Relaxed structures: Ca3LaPt8

In Ca3LaPt8, one Ca atom in 9 (next to 4 Ca and 12 Pt) was replaced by Sr or Y. All runs used one cell of 36 atoms, in which the atoms and the lattice relaxed.

Ca3LaPt8 (Cm), relaxed in r2SCAN:
{"group": "Cm", "cell": {"a": 9.422, "b": 5.441, "c": 9.433, "beta": 109.41}, "sites": [["Ca", "2a", 0.0003, 0, 0.0009], ["Ca", "2a", 0.123, 0, 0.3691], ["Ca", "2a", 0.4939, 0, 0.4819], ["La", "2a", 0.1211, 0.5, 0.8629], ["Pt", "2a", 0.0584, 0, 0.6762], ["Pt", "2a", 0.0596, 0.5, 0.1794], ["Pt", "2a", 0.309, 0.5, 0.4273], ["Pt", "2a", 0.3097, 0, 0.9292], ["Pt", "4b", 0.3088, 0.2504, 0.6761], ["Pt", "4b", 0.3101, 0.2495, 0.1796]]}

Ca3LaPt8 (Cm), relaxed in PBEsol:
{"group": "Cm", "cell": {"a": 9.354, "b": 5.402, "c": 9.365, "beta": 109.41}, "sites": [["Ca", "2a", 0.1229, 0, 0.3686], ["Ca", "2a", 0.4942, 0, 0.4829], ["Ca", "2a", 0.4998, 0.5, 0.9996], ["La", "2a", 0.1212, 0.5, 0.8634], ["Pt", "2a", 0.0586, 0, 0.6766], ["Pt", "2a", 0.0595, 0.5, 0.179], ["Pt", "2a", 0.309, 0.5, 0.4274], ["Pt", "2a", 0.3097, 0, 0.9291], ["Pt", "4b", 0.309, 0.2504, 0.6766], ["Pt", "4b", 0.3099, 0.2496, 0.1792]]}

Sr substituting for Ca (next to 4 Ca and 12 Pt) in Ca3LaPt8 (Cm), 1 in 9, relaxed in r2SCAN:
36
Lattice="0 3.1438 -8.9094 8.1784 4.7205 0.0017 8.1784 -4.7205 -0.0017" pbc="T T T"
Ca 8.178 -1.578 -8.894
Pt 5.453 -0.002 -8.278
Pt 10.904 -0.002 -8.278
Pt 8.178 4.716 -8.282
La 2.732 1.572 -7.689
La 8.178 1.566 -7.689
La 13.624 1.572 -7.689
Pt 6.802 3.925 -6.056
Pt 9.555 3.925 -6.056
Pt 8.178 6.307 -6.057
Pt 6.815 -0.789 -6.026
Pt 9.542 -0.789 -6.026
Pt 5.453 1.572 -6.025
Pt 10.904 1.572 -6.025
Pt 4.09 3.932 -6.025
Pt 12.267 3.932 -6.025
Ca 2.744 1.583 -4.3
Ca 8.178 1.552 -4.299
Ca 13.612 1.583 -4.3
Pt 8.178 -1.546 -3.812
Pt 5.428 3.133 -3.809
Pt 10.928 3.133 -3.809
Ca 5.452 -0.001 -3.287
Ca 10.904 -0.001 -3.287
Sr 8.178 4.718 -3.277
Pt 6.804 -2.339 -1.587
Pt 9.553 -2.339 -1.587
Pt 2.753 -0.002 -1.584
Pt 8.178 0.004 -1.598
Pt 13.604 -0.002 -1.584
Pt 6.8 2.337 -1.584
Pt 9.557 2.337 -1.584
Pt 4.082 2.356 -1.6
Pt 12.275 2.356 -1.6
Ca 5.453 0.001 -0.004
Ca 10.903 0.001 -0.004

Sr substituting for Ca (next to 4 Ca and 12 Pt) in Ca3LaPt8 (Cm), 1 in 9, relaxed in PBEsol:
36
Lattice="0 3.1206 -8.8454 8.1181 4.6859 0.0018 8.1181 -4.6859 -0.0018" pbc="T T T"
Ca 8.118 -1.566 -8.822
Ca 5.413 3.121 -8.838
Ca 10.824 3.121 -8.838
Pt 5.413 -0.002 -8.217
Pt 10.824 -0.002 -8.217
Pt 8.118 4.682 -8.221
La 2.711 1.56 -7.638
La 8.118 1.555 -7.638
La 13.525 1.56 -7.638
Pt 6.765 -0.784 -5.987
Pt 9.471 -0.784 -5.987
Pt 5.412 1.561 -5.986
Pt 10.824 1.561 -5.986
Pt 4.06 3.902 -5.986
Pt 6.753 3.896 -6.013
Pt 9.483 3.896 -6.013
Pt 12.176 3.902 -5.986
Pt 8.118 6.259 -6.013
Ca 8.118 1.543 -4.276
Ca 2.721 1.57 -4.277
Ca 13.515 1.57 -4.277
Pt 8.118 -1.538 -3.785
Pt 5.39 3.111 -3.782
Pt 10.846 3.111 -3.782
Ca 5.412 -0.001 -3.259
Ca 10.824 -0.001 -3.259
Sr 8.118 4.684 -3.25
Pt 6.755 -2.323 -1.574
Pt 9.481 -2.323 -1.574
Pt 2.73 -0.002 -1.571
Pt 8.118 0.004 -1.583
Pt 13.506 -0.002 -1.571
Pt 4.053 2.339 -1.585
Pt 6.751 2.323 -1.571
Pt 9.485 2.323 -1.571
Pt 12.183 2.339 -1.585

Y substituting for Ca (next to 4 Ca and 12 Pt) in Ca3LaPt8 (Cm), 1 in 9, relaxed in r2SCAN:
36
Lattice="0 3.1372 -8.8938 8.1609 4.71 0.0015 8.1609 -4.71 -0.0015" pbc="T T T"
Ca 8.161 -1.569 -8.845
Pt 5.44 -0.001 -8.267
Pt 10.882 -0.001 -8.267
Pt 8.161 4.707 -8.261
La 2.721 1.56 -7.682
La 8.161 1.584 -7.682
La 13.601 1.56 -7.682
Pt 6.799 -0.795 -6.015
Pt 9.523 -0.795 -6.015
Pt 5.45 1.572 -6.017
Pt 10.871 1.572 -6.017
Pt 4.087 3.926 -6.017
Pt 6.804 3.928 -5.988
Pt 9.518 3.928 -5.988
Pt 12.235 3.926 -6.017
Pt 8.161 6.272 -5.986
Ca 8.161 1.513 -4.304
Ca 2.77 1.597 -4.304
Ca 13.552 1.597 -4.304
Pt 8.161 -1.605 -3.802
Pt 5.473 3.155 -3.801
Pt 10.849 3.155 -3.801
Ca 5.44 -0.002 -3.271
Ca 10.881 -0.002 -3.271
Y 8.161 4.708 -3.289
Pt 6.802 -2.379 -1.61
Pt 9.52 -2.379 -1.61
Pt 2.699 0.009 -1.607
Pt 8.161 -0.004 -1.593
Pt 13.623 0.009 -1.607
Pt 4.083 2.355 -1.595
Pt 6.82 2.367 -1.606
Pt 9.502 2.367 -1.606
Pt 12.239 2.355 -1.595
Ca 5.438 -0.001 -0.007
Ca 10.884 -0.001 -0.007

Y substituting for Ca (next to 4 Ca and 12 Pt) in Ca3LaPt8 (Cm), 1 in 9, relaxed in PBEsol:
36
Lattice="0 3.1145 -8.8296 8.1032 4.6767 0.0018 8.1032 -4.6767 -0.0018" pbc="T T T"
Ca 8.103 -1.559 -8.775
Ca 5.4 3.114 -8.825
Ca 10.806 3.114 -8.825
Pt 5.401 -0.001 -8.206
Pt 10.806 -0.001 -8.206
Pt 8.103 4.674 -8.2
La 2.702 1.55 -7.63
La 13.504 1.55 -7.63
La 8.103 1.569 -7.631
Pt 6.752 -0.789 -5.976
Pt 9.455 -0.789 -5.976
Pt 5.411 1.561 -5.977
Pt 10.795 1.561 -5.977
Pt 4.058 3.897 -5.977
Pt 6.756 3.899 -5.951
Pt 9.45 3.899 -5.951
Pt 12.148 3.897 -5.977
Pt 8.103 6.227 -5.948
Ca 8.103 1.506 -4.28
Ca 2.746 1.583 -4.28
Ca 13.46 1.583 -4.28
Pt 8.103 -1.593 -3.776
Pt 5.433 3.132 -3.774
Pt 10.773 3.132 -3.774
Y 8.103 4.675 -3.26
Ca 5.402 -0.002 -3.245
Ca 10.804 -0.002 -3.245
Pt 6.755 -2.361 -1.594
Pt 9.452 -2.361 -1.594
Pt 2.681 0.008 -1.592
Pt 8.103 -0.003 -1.579
Pt 13.526 0.008 -1.592
Pt 4.054 2.339 -1.581
Pt 12.152 2.339 -1.581
Pt 6.771 2.351 -1.59
Pt 9.436 2.351 -1.59
